Relaxed structures from a DFT study of Cl on O's site in amorphous In-Ga-Zn oxide (In:Ga:Zn = 2:2:1)

They can include metastable forms and reference structures, such as a clean host or a free molecule. Learned potentials proposed many of the starting structures, and made any amorphous part.

A periodic cell (ClGa28In28O97Zn14, charge +1), relaxed in r2SCAN:
168
Lattice="12.9176 0 0 0 12.9176 0 0 0 12.9176" pbc="T T T"
O 7.579 7.842 0.05
O 4.842 0.858 0.248
O 0.806 11.374 0.328
Ga 8.533 11.546 0.309
Ga 1.396 6.871 0.401
In 1.096 0.522 0.524
Ga 9.188 3.439 0.523
O 3.932 3.781 0.617
In 4.372 5.88 0.642
O 0.96 2.605 0.692
In 9.059 6.51 0.748
O 1.913 8.586 0.816
Ga 11.8 11.061 0.943
In 12.236 3.981 1.031
O 10.739 2.381 1.115
O 12.566 6.35 1.13
O 9.932 10.685 1.137
O 11.874 0.059 1.167
Ga 3.703 9.368 1.292
O 7.55 12.735 1.317
O 10.154 4.823 1.442
O 4.721 11.129 1.403
O 4.849 7.829 1.495
O 7.693 2.697 1.589
O 2.389 5.813 1.671
Ga 6.643 7.993 1.652
Zn 4.039 0.058 1.848
In 2.355 3.601 1.952
O 2.216 0.393 2.345
O 7.499 6.416 2.268
O 10.124 7.63 2.35
Zn 9.342 9.372 2.395
Zn 1.155 9.284 2.498
O 7.385 9.414 2.517
O 12.393 10.224 2.522
In 6.895 4.299 2.718
O 5.018 5.111 2.74
O 0.474 4.246 2.784
Ga 11.779 6.953 2.762
O 2.926 9.837 2.926
In 6.155 11.076 2.914
In 11.371 1.234 2.974
In 7.475 0.995 3.098
O 5.42 0.34 3.19
Zn 10.111 4.556 3.359
O 9.465 0.668 3.526
O 0.344 7.754 3.685
O 3.096 2.641 3.755
In 1.683 6.11 3.805
Ga 1.963 1.143 4.001
O 11.018 3.026 3.953
O 9.871 10.418 4.003
O 11.511 5.709 4.135
Zn 8.173 6.774 4.09
Zn 4.883 1.89 4.181
O 6.719 2.652 4.23
O 8.374 4.75 4.168
Ga 4.835 6.169 4.244
O 3.385 7.249 4.157
Ga 11.778 10.652 4.162
O 0.234 1.748 4.328
O 7.52 11.954 4.304
Ga 12.663 3.735 4.513
Ga 9.367 12.135 4.582
O 11.746 12.458 4.576
O 6.294 7.217 4.664
O 5.32 10.335 4.675
In 3.558 9.278 4.836
O 1.403 4.492 5.123
O 9.337 7.344 5.439
O 1.848 0.24 5.65
Zn 3.123 3.589 5.692
O 4.531 5.051 5.728
O 11.716 9.626 5.671
O 1.749 9.812 5.742
In 8.17 3.389 5.752
In 9.479 9.313 5.785
Ga 12.855 0.435 5.887
Zn 10.63 5.875 5.932
O 4.251 1.746 6.014
In 0.287 8.188 6.015
In 6.439 11.438 6.071
Ga 6.268 7.927 6.336
O 12.016 4.153 6.366
O 1.734 6.753 6.362
O 9.418 11.688 6.372
O 9.577 2.045 6.478
O 7.005 0.556 6.601
O 7.41 9.36 6.706
O 4.534 8.471 6.789
O 9.329 4.724 6.985
Ga 5.769 1.828 7.073
O 6.53 3.51 7.141
O 11.881 6.835 7.177
In 3.271 0.259 7.274
O 12.179 1.481 7.3
Ga 10.959 2.978 7.317
In 0.808 5.029 7.322
Ga 5.524 5.056 7.288
Ga 1.215 10.589 7.341
O 4.813 11.631 7.294
O 12.798 11.884 7.256
O 6.862 6.407 7.355
Zn 11.052 11.059 7.442
O 2.489 3.712 7.514
In 8.905 0.448 7.629
In 3.247 7.113 7.775
O 10.075 9.394 7.862
O 0.534 9.041 8.044
Ga 8.333 5.568 8.274
Ga 10.85 7.751 8.349
O 2.472 11.432 8.34
O 4.748 1.436 8.579
O 4.603 5.79 8.684
In 8.142 8.916 8.737
O 9.192 7.086 8.818
In 4.236 10.366 8.812
O 1.93 1.047 8.915
O 10.477 12.378 8.884
O 1.752 6.266 9.023
Cl 7.34 11.361 9.018
In 12.485 0.34 9.073
O 8.049 1.538 9.139
Ga 2.116 2.909 9.1
O 10.617 3.277 9.132
O 0.451 3.781 9.234
O 3.853 8.442 9.58
O 7.786 4.598 9.764
In 0.689 7.852 9.773
In 6.213 1.179 9.932
Zn 8.934 2.968 10.047
O 11.59 8.082 9.984
Zn 5.374 6.912 10.106
O 6.643 8.426 10.101
Zn 9.427 11.579 10.276
O 0.651 11.934 10.348
Ga 2.395 12.648 10.255
Ga 12.018 3.31 10.354
O 4.059 11.773 10.427
O 2.924 3.592 10.601
Zn 2.276 5.395 10.742
O 9.111 9.591 10.719
O 12.073 1.493 10.841
O 1.608 9.296 10.917
O 6.022 2.816 11.416
Ga 6.837 4.567 11.383
Ga 3.22 8.542 11.394
Ga 10.659 8.823 11.41
O 6.695 12.878 11.437
O 0.678 6.478 11.567
Ga 7.468 9.034 11.635
Ga 0.578 10.608 11.619
O 5.578 5.827 11.711
O 2.428 0.777 11.803
O 11.621 4.212 11.9
O 8.955 2.272 11.964
In 3.83 2.384 12.041
Zn 11.773 6.137 12.011
O 3.115 6.782 12.001
O 9.604 12.354 11.959
O 11.796 10.059 12.146
O 10.295 7.258 12.206
In 5.201 11.607 12.263
In 10.742 1.071 12.395
O 4.23 9.639 12.374
O 7.112 10.553 12.547
O 8.064 4.786 12.747
In 6.927 1.435 12.898

A periodic cell (ClGa28In28O97Zn14, charge +1), relaxed in HSE06:
168
Lattice="12.9176 0 0 0 12.9176 0 0 0 12.9176" pbc="T T T"
O 7.612 7.867 0.063
O 4.843 0.871 0.241
O 0.779 11.393 0.313
Ga 8.543 11.566 0.3
Ga 1.391 6.872 0.406
Ga 9.181 3.441 0.516
In 1.095 0.519 0.564
O 3.9 3.79 0.615
In 4.364 5.879 0.635
O 0.941 2.587 0.746
In 9.073 6.509 0.739
O 1.92 8.579 0.821
Ga 11.796 11.069 0.948
In 12.224 3.959 1.048
O 10.724 2.375 1.111
O 12.572 6.343 1.135
O 9.929 10.706 1.148
O 11.87 0.069 1.184
Ga 3.709 9.353 1.291
O 7.593 12.793 1.28
O 10.156 4.816 1.434
O 4.745 11.123 1.407
O 4.863 7.819 1.47
O 7.676 2.719 1.574
Ga 6.654 7.979 1.65
O 2.388 5.81 1.663
Zn 4.056 0.057 1.842
In 2.344 3.601 1.958
O 7.512 6.402 2.254
O 10.133 7.644 2.318
O 2.23 0.372 2.359
Zn 9.328 9.38 2.391
Zn 1.159 9.285 2.502
O 7.362 9.41 2.524
O 12.4 10.242 2.529
In 6.897 4.292 2.73
O 5.038 5.114 2.733
O 0.474 4.26 2.783
Ga 11.77 6.949 2.755
O 2.947 9.809 2.929
In 11.355 1.212 2.987
In 6.114 11.042 2.961
In 7.473 0.988 3.076
O 5.435 0.335 3.182
Zn 10.113 4.54 3.352
O 9.448 0.654 3.547
O 3.096 2.63 3.747
O 0.338 7.741 3.68
In 1.665 6.106 3.777
O 11.042 3.014 3.926
Ga 1.966 1.134 4.005
O 9.864 10.413 4.016
O 11.49 5.709 4.124
Zn 8.148 6.755 4.095
Zn 4.892 1.877 4.187
O 6.738 2.634 4.224
O 8.374 4.732 4.167
Ga 4.825 6.155 4.241
O 3.368 7.219 4.158
Ga 11.77 10.66 4.165
O 0.245 1.747 4.335
O 7.487 11.931 4.313
Ga 12.676 3.722 4.51
Ga 9.322 12.113 4.582
O 11.767 12.462 4.571
O 6.279 7.207 4.661
O 5.283 10.34 4.716
In 3.545 9.241 4.842
O 1.407 4.508 5.108
O 9.328 7.356 5.415
O 1.856 0.243 5.659
Zn 3.12 3.593 5.685
O 4.547 5.028 5.716
O 11.717 9.621 5.662
O 1.744 9.792 5.737
In 8.17 3.393 5.76
In 9.486 9.302 5.79
Ga 12.866 0.432 5.889
Zn 10.623 5.888 5.922
O 4.256 1.723 6.017
In 0.285 8.184 6.025
In 6.424 11.423 6.098
Ga 6.262 7.916 6.334
O 12.036 4.142 6.365
O 1.721 6.754 6.393
O 9.413 11.695 6.369
O 9.573 2.059 6.496
O 7.004 0.532 6.615
O 7.404 9.347 6.713
O 4.519 8.422 6.753
O 9.321 4.735 6.973
Ga 5.773 1.814 7.068
O 6.524 3.499 7.125
O 11.864 6.851 7.162
In 3.275 0.254 7.285
O 12.183 1.469 7.307
Ga 10.977 2.973 7.317
In 0.82 5.024 7.312
Ga 5.524 5.053 7.281
O 6.861 6.395 7.34
Ga 1.211 10.586 7.327
O 4.826 11.63 7.344
O 12.795 11.879 7.251
Zn 11.044 11.062 7.429
O 2.484 3.712 7.509
In 8.905 0.449 7.622
In 3.243 7.121 7.787
O 10.067 9.393 7.854
O 0.538 9.043 8.044
Ga 8.334 5.574 8.266
Ga 10.845 7.755 8.347
O 2.461 11.439 8.312
O 4.773 1.431 8.58
O 4.611 5.809 8.669
In 8.14 8.92 8.738
O 9.184 7.095 8.802
O 1.958 1.059 8.927
In 4.197 10.408 8.86
O 10.475 12.378 8.873
O 1.754 6.283 9.032
Cl 7.358 11.354 9.025
In 12.468 0.327 9.07
O 8.064 1.533 9.135
Ga 2.123 2.92 9.1
O 10.632 3.297 9.125
O 0.46 3.785 9.235
O 3.852 8.477 9.583
O 7.784 4.601 9.75
In 0.689 7.86 9.771
In 6.234 1.211 9.928
Zn 8.947 2.975 10.033
O 11.596 8.079 9.973
Zn 5.379 6.914 10.114
O 6.665 8.419 10.112
Ga 12.029 3.307 10.35
Zn 9.436 11.577 10.276
O 0.654 11.951 10.344
Ga 2.379 12.699 10.295
O 4.012 11.785 10.466
O 2.93 3.593 10.603
Zn 2.278 5.405 10.743
O 9.127 9.583 10.718
O 12.047 1.488 10.823
O 1.589 9.297 10.926
O 6.027 2.825 11.416
Ga 6.851 4.574 11.379
Ga 3.207 8.556 11.4
Ga 10.671 8.81 11.406
O 6.662 12.893 11.424
O 0.69 6.494 11.575
Ga 7.489 9.042 11.637
Ga 0.561 10.62 11.609
O 5.589 5.822 11.72
O 2.406 0.815 11.839
O 11.665 4.196 11.909
O 8.954 2.275 11.958
In 3.83 2.397 12.049
Zn 11.791 6.119 12.028
O 3.132 6.795 11.991
O 9.626 12.36 11.955
O 11.787 10.062 12.142
O 10.313 7.248 12.201
In 5.209 11.61 12.269
In 10.739 1.083 12.393
O 4.211 9.658 12.379
O 7.128 10.573 12.526
O 8.099 4.799 12.714
In 6.924 1.444 12.882

A periodic cell (ClGa28In28O97Zn14, charge -1), relaxed in r2SCAN:
168
Lattice="12.9176 0 0 0 12.9176 0 0 0 12.9176" pbc="T T T"
O 7.593 7.847 0.06
O 4.827 0.841 0.196
O 0.807 11.412 0.261
Ga 8.567 11.563 0.269
In 1.094 0.558 0.435
Ga 1.424 6.889 0.371
Ga 9.168 3.448 0.53
O 0.994 2.634 0.634
O 3.957 3.775 0.568
In 4.391 5.873 0.62
In 9.048 6.494 0.726
O 1.915 8.588 0.863
Ga 11.818 11.077 0.9
In 12.248 3.978 1.011
O 11.87 0.07 1.138
O 10.734 2.388 1.132
O 12.584 6.373 1.114
O 9.956 10.661 1.093
Ga 3.708 9.356 1.28
O 7.679 12.824 1.255
O 10.162 4.828 1.422
O 4.758 11.096 1.404
O 4.861 7.819 1.489
O 7.659 2.741 1.587
O 2.394 5.787 1.623
Ga 6.656 7.977 1.669
Zn 4.005 0.029 1.783
In 2.403 3.577 1.94
O 7.492 6.373 2.24
O 2.177 0.36 2.264
O 10.114 7.633 2.326
Zn 9.336 9.382 2.374
Zn 1.162 9.315 2.524
O 7.385 9.43 2.496
O 12.39 10.254 2.502
O 0.474 4.247 2.741
O 4.977 5.112 2.738
Ga 11.774 6.969 2.733
In 6.801 4.217 2.838
O 2.949 9.876 2.921
O 5.454 0.3 3.027
In 11.308 1.234 2.982
In 6.086 11.015 3.031
In 7.458 0.987 3.074
Zn 10.07 4.573 3.331
O 9.428 0.598 3.557
O 3.102 2.573 3.702
In 1.648 6.112 3.724
O 0.327 7.776 3.671
Ga 1.877 1.182 3.889
O 10.919 3.038 3.985
O 9.83 10.423 3.999
O 11.522 5.691 4.085
Zn 8.203 6.757 4.055
O 3.344 7.254 4.058
Ga 11.736 10.69 4.136
O 0.154 1.811 4.179
O 8.345 4.741 4.176
Ga 4.815 6.215 4.218
O 6.753 2.548 4.31
O 7.381 11.976 4.427
Zn 4.766 1.272 4.493
Ga 12.616 3.753 4.458
O 11.789 12.481 4.535
O 6.336 7.177 4.601
Ga 9.212 12.088 4.63
O 5.462 10.014 4.748
In 3.547 9.249 4.824
O 1.376 4.525 5.07
O 9.417 7.336 5.364
O 1.728 0.41 5.583
Zn 3.119 3.703 5.613
O 11.719 9.653 5.647
In 8.214 3.329 5.727
O 4.515 5.167 5.739
O 1.761 9.85 5.707
O 4.391 12.529 5.66
In 9.486 9.302 5.803
Ga 12.802 0.461 5.862
Zn 10.662 5.871 5.904
In 0.319 8.251 6.021
O 4.26 2.18 6.113
Ga 6.281 7.969 6.24
In 6.077 11.487 6.204
O 12.006 4.159 6.339
O 1.733 6.789 6.352
O 9.518 11.68 6.389
O 9.585 1.998 6.509
O 4.508 8.315 6.656
O 7.5 9.272 6.728
O 6.963 0.513 6.787
O 9.377 4.693 6.963
In 3.194 0.478 7.109
Ga 5.792 1.902 7.098
O 6.62 3.555 7.173
Ga 5.574 5.083 7.246
O 11.927 6.843 7.163
O 12.896 11.907 7.236
O 12.175 1.506 7.286
Ga 10.942 2.995 7.314
In 0.775 5.078 7.282
O 6.901 6.426 7.31
Ga 1.369 10.66 7.336
Zn 11.165 11.017 7.419
O 2.425 3.775 7.479
In 8.937 0.388 7.665
In 3.288 7.053 7.764
O 10.138 9.368 7.873
O 0.604 9.136 8.043
Ga 8.338 5.543 8.224
O 2.75 11.53 8.155
Ga 10.872 7.716 8.351
O 4.779 1.348 8.573
O 4.652 5.738 8.682
In 8.162 8.873 8.719
In 4.573 10.4 8.658
O 9.226 7.039 8.803
O 1.931 1.093 8.863
O 10.61 12.344 8.874
In 12.563 0.353 9.045
O 1.763 6.265 9.008
Ga 2.097 2.966 9.066
O 10.628 3.277 9.14
Cl 7.582 11.374 9.087
O 8.128 1.516 9.184
O 0.431 3.809 9.238
O 3.904 8.398 9.538
O 7.803 4.598 9.735
In 0.747 7.883 9.731
In 6.271 1.118 9.902
O 11.643 8.023 9.977
Zn 8.948 2.987 10.063
Zn 5.387 6.921 10.072
O 6.705 8.394 10.119
Ga 2.518 12.642 10.143
O 0.782 11.878 10.211
Zn 9.613 11.505 10.271
Ga 12.029 3.291 10.356
O 4.139 11.754 10.397
O 2.934 3.616 10.565
Zn 2.296 5.418 10.739
O 9.178 9.538 10.724
O 12.116 1.474 10.853
O 1.638 9.264 10.949
Ga 6.841 4.565 11.343
Ga 3.3 8.549 11.308
O 6.037 2.805 11.373
Ga 10.723 8.787 11.405
O 6.728 12.87 11.449
O 0.704 6.474 11.553
Ga 7.531 9.027 11.634
Ga 0.628 10.633 11.556
O 2.433 0.788 11.701
O 5.589 5.826 11.689
O 11.623 4.199 11.896
O 9.685 12.331 11.933
O 8.966 2.269 11.977
In 3.841 2.382 11.984
Zn 11.808 6.123 11.994
O 3.132 6.807 12.003
O 11.838 10.074 12.082
O 10.329 7.24 12.213
In 5.231 11.582 12.245
In 10.743 1.085 12.396
O 4.24 9.632 12.369
O 7.155 10.553 12.526
O 8.114 4.79 12.66
In 6.914 1.451 12.887

A periodic cell (ClGa28In28O97Zn14, charge -1), relaxed in HSE06:
168
Lattice="12.9176 0 0 0 12.9176 0 0 0 12.9176" pbc="T T T"
O 7.622 7.868 0.068
O 4.825 0.859 0.195
O 0.784 11.425 0.25
Ga 8.569 11.576 0.269
Ga 1.425 6.889 0.375
In 1.101 0.55 0.46
Ga 9.16 3.447 0.523
O 3.922 3.788 0.559
In 4.386 5.873 0.613
O 0.982 2.613 0.66
In 9.06 6.496 0.721
O 1.923 8.582 0.867
Ga 11.812 11.087 0.908
In 12.237 3.949 1.017
O 11.869 0.08 1.146
O 10.722 2.381 1.13
O 12.593 6.366 1.118
O 9.951 10.683 1.109
O 7.696 12.856 1.237
Ga 3.716 9.344 1.283
O 10.161 4.82 1.412
O 4.775 11.092 1.407
O 4.876 7.811 1.469
O 7.647 2.749 1.574
O 2.395 5.786 1.625
Ga 6.669 7.971 1.665
Zn 4.023 0.029 1.784
In 2.386 3.576 1.935
O 7.511 6.377 2.234
O 2.188 0.346 2.27
O 10.135 7.644 2.296
Zn 9.331 9.385 2.375
Zn 1.164 9.314 2.522
O 7.372 9.432 2.495
O 12.397 10.272 2.51
O 0.467 4.245 2.727
O 5.012 5.117 2.725
Ga 11.773 6.959 2.728
In 6.812 4.203 2.843
O 2.964 9.845 2.926
O 5.468 0.298 3.033
In 11.297 1.223 2.99
In 6.07 11.002 3.05
In 7.462 0.979 3.066
Zn 10.069 4.561 3.322
O 9.423 0.576 3.559
O 3.085 2.571 3.687
In 1.645 6.113 3.699
O 0.328 7.76 3.664
Ga 1.867 1.181 3.882
O 10.93 3.03 3.97
O 9.828 10.409 4.019
O 11.514 5.681 4.075
Zn 8.18 6.742 4.068
O 3.342 7.227 4.068
Ga 11.732 10.69 4.142
O 0.15 1.807 4.171
O 8.345 4.727 4.174
Ga 4.82 6.202 4.214
O 6.78 2.538 4.303
Ga 12.618 3.756 4.448
O 7.366 11.963 4.429
Zn 4.764 1.275 4.494
O 11.799 12.478 4.538
O 6.325 7.18 4.607
Ga 9.188 12.067 4.63
In 3.547 9.216 4.826
O 5.432 10.034 4.763
O 1.373 4.546 5.05
O 9.428 7.339 5.334
O 1.726 0.425 5.583
Zn 3.114 3.709 5.613
O 11.728 9.643 5.642
In 8.207 3.337 5.738
O 4.539 5.138 5.718
O 1.774 9.829 5.715
O 4.39 12.556 5.668
In 9.496 9.283 5.81
Ga 12.805 0.454 5.864
Zn 10.664 5.874 5.899
In 0.326 8.25 6.037
O 4.251 2.181 6.12
In 6.045 11.494 6.216
O 12.02 4.153 6.342
Ga 6.282 7.95 6.257
O 1.73 6.793 6.388
O 9.517 11.694 6.387
O 9.575 2.015 6.524
O 4.507 8.284 6.646
O 7.517 9.232 6.735
O 6.959 0.504 6.788
O 9.368 4.702 6.955
In 3.185 0.482 7.109
Ga 5.783 1.888 7.093
O 6.607 3.543 7.166
Ga 5.566 5.076 7.241
O 11.92 6.853 7.156
O 12.898 11.9 7.236
O 12.173 1.491 7.29
Ga 10.954 2.99 7.313
In 0.782 5.08 7.275
O 6.901 6.403 7.303
Ga 1.372 10.656 7.332
Zn 11.154 11.027 7.411
O 2.408 3.778 7.476
In 8.929 0.391 7.653
In 3.282 7.078 7.789
O 10.138 9.366 7.865
O 0.624 9.132 8.049
O 2.747 11.537 8.138
Ga 8.34 5.546 8.223
Ga 10.87 7.718 8.349
O 4.798 1.331 8.575
O 4.651 5.759 8.666
In 8.168 8.881 8.723
In 4.565 10.442 8.669
O 9.223 7.047 8.789
O 1.944 1.1 8.868
O 10.607 12.347 8.868
In 12.549 0.343 9.044
O 1.762 6.281 9.021
Ga 2.093 2.972 9.066
O 10.637 3.293 9.132
Cl 7.587 11.369 9.085
O 8.139 1.504 9.184
O 0.435 3.812 9.242
O 3.907 8.423 9.549
O 7.804 4.598 9.731
In 0.744 7.887 9.739
In 6.288 1.146 9.9
O 11.647 8.03 9.967
Zn 8.957 2.987 10.051
Zn 5.387 6.93 10.079
O 6.728 8.392 10.124
O 0.779 11.893 10.215
Ga 2.508 12.667 10.164
Zn 9.61 11.518 10.275
Ga 12.031 3.289 10.352
O 4.104 11.744 10.416
O 2.937 3.613 10.564
Zn 2.296 5.423 10.742
O 9.19 9.538 10.724
O 12.087 1.472 10.836
O 1.619 9.266 10.958
Ga 6.85 4.569 11.344
Ga 3.287 8.564 11.315
O 6.042 2.81 11.376
Ga 10.729 8.78 11.402
O 6.691 12.882 11.44
O 0.71 6.485 11.562
Ga 7.548 9.035 11.633
Ga 0.611 10.64 11.551
O 2.425 0.806 11.721
O 5.595 5.822 11.693
O 11.656 4.187 11.902
O 9.691 12.341 11.939
O 8.97 2.273 11.973
In 3.838 2.39 11.989
Zn 11.82 6.11 12.021
O 3.141 6.816 12.001
O 11.828 10.077 12.083
O 10.341 7.234 12.207
In 5.23 11.579 12.245
In 10.741 1.091 12.398
O 4.224 9.646 12.377
O 7.165 10.569 12.507
O 8.129 4.8 12.648
In 6.904 1.451 12.881
